Relaxed structures: TiBi2

The outermost plane of Bi on both faces of a (101) film of TiBi2 was replaced by As, Sb or Pb. The film has 12 atoms in its cell. They relaxed, at the in-plane lattice that an earlier step gave it.

A (101) film of TiBi2, about 9 Å thick, relaxed in PBEsol:
12
Lattice="5.7156 0.0002 0 -1.4802 5.5206 0 0 0 20.519" pbc="T T F"
Bi 3.508 3.173 6.558
Bi 0.954 0.865 7.142
Ti 0.784 3.688 7.104
Bi 3.829 0.194 8.551
Ti 2.179 2.726 9.219
Bi -0.685 3.476 9.578
Bi 0.891 0.751 10.941
Ti 3.743 1.501 11.3
Bi 2.093 4.033 11.968
Ti 5.138 0.539 13.415
Bi -0.747 3.362 13.377
Bi 2.413 1.054 13.961

A (101) film of TiBi2, about 9 Å thick, relaxed in r2SCAN:
12
Lattice="5.7156 0.0002 0 -1.4802 5.5206 0 0 0 20.519" pbc="T T F"
Bi 3.428 3.215 6.429
Bi 0.96 0.874 7.054
Ti 0.734 3.684 7.055
Bi 3.82 0.192 8.506
Ti 2.183 2.735 9.174
Bi -0.684 3.474 9.579
Bi 0.891 0.753 10.94
Ti 3.739 1.492 11.345
Bi 2.102 4.035 12.013
Ti 5.188 0.543 13.464
Bi -0.754 3.353 13.465
Bi 2.493 1.012 14.09

A (101) film of TiBi2, about 9 Å thick, with As for the outermost Bi, relaxed in PBEsol:
12
Lattice="5.7156 0.0002 0 -1.4802 5.5206 0 0 0 20.4006" pbc="T T F"
As 3.305 3.079 6.856
Bi 0.996 0.881 7.069
Ti 0.89 3.708 7.077
Bi 3.88 0.232 8.464
Ti 2.162 2.724 9.183
Bi -0.714 3.505 9.483
Bi 0.92 0.722 10.918
Ti 3.76 1.503 11.218
Bi 2.042 3.995 11.936
Ti 5.032 0.519 13.324
Bi -0.79 3.345 13.331
As 2.617 1.148 13.544

A (101) film of TiBi2, about 9 Å thick, with As for the outermost Bi, relaxed in r2SCAN:
12
Lattice="5.7156 0.0002 0 -1.4802 5.5206 0 0 0 20.4006" pbc="T T F"
As 3.229 3.093 6.743
Bi 0.994 0.894 6.976
Ti 0.85 3.712 7.033
Bi 3.872 0.219 8.432
Ti 2.164 2.732 9.141
Bi -0.715 3.505 9.482
Bi 0.921 0.722 10.918
Ti 3.757 1.495 11.259
Bi 2.05 4.008 11.969
Ti 5.072 0.515 13.368
Bi -0.788 3.333 13.424
As 2.693 1.134 13.658

A (101) film of TiBi2, about 9 Å thick, with Sb for the outermost Bi, relaxed in PBEsol:
12
Lattice="5.7156 0.0002 0 -1.4802 5.5206 0 0 0 20.4006" pbc="T T F"
Sb 3.493 3.15 6.639
Ti 0.804 3.69 7.043
Bi 0.948 0.867 7.083
Bi 3.832 0.213 8.475
Ti 2.173 2.733 9.167
Bi -0.688 3.48 9.516
Bi 0.895 0.746 10.884
Ti 3.749 1.494 11.234
Bi 2.09 4.014 11.926
Bi -0.742 3.36 13.318
Ti 5.118 0.537 13.358
Sb 2.429 1.077 13.761

A (101) film of TiBi2, about 9 Å thick, with Sb for the outermost Bi, relaxed in r2SCAN:
12
Lattice="5.7156 0.0002 0 -1.4802 5.5206 0 0 0 20.4006" pbc="T T F"
Sb 3.426 3.177 6.53
Bi 0.951 0.875 7.002
Ti 0.765 3.689 6.995
Bi 3.825 0.213 8.429
Ti 2.174 2.744 9.128
Bi -0.692 3.48 9.513
Bi 0.898 0.746 10.888
Ti 3.748 1.483 11.273
Bi 2.097 4.014 11.971
Ti 5.157 0.538 13.406
Bi -0.745 3.352 13.398
Sb 2.496 1.05 13.871

A (101) film of TiBi2, about 9 Å thick, with Pb for the outermost Bi, relaxed in PBEsol:
12
Lattice="5.7156 0.0002 0 -1.4802 5.5206 0 0 0 20.4006" pbc="T T F"
Pb 3.654 3.318 6.542
Bi 1.018 0.979 7.012
Ti 0.825 3.767 7.061
Bi 3.811 0.224 8.496
Ti 2.149 2.762 9.195
Bi -0.701 3.499 9.497
Bi 0.907 0.728 10.904
Ti 3.773 1.465 11.206
Bi 2.11 4.003 11.904
Ti 5.097 0.46 13.34
Bi -0.812 3.247 13.388
Pb 2.268 0.909 13.858

A (101) film of TiBi2, about 9 Å thick, with Pb for the outermost Bi, relaxed in r2SCAN:
12
Lattice="5.7156 0.0002 0 -1.4802 5.5206 0 0 0 20.4006" pbc="T T F"
Pb 3.623 3.386 6.441
Bi 1.04 1.009 6.933
Ti 0.81 3.786 7.011
Bi 3.8 0.241 8.451
Ti 2.146 2.781 9.177
Bi -0.714 3.511 9.471
Bi 0.92 0.716 10.93
Ti 3.776 1.446 11.224
Bi 2.122 3.986 11.95
Ti 5.112 0.441 13.389
Bi -0.834 3.218 13.468
Pb 2.298 0.841 13.959
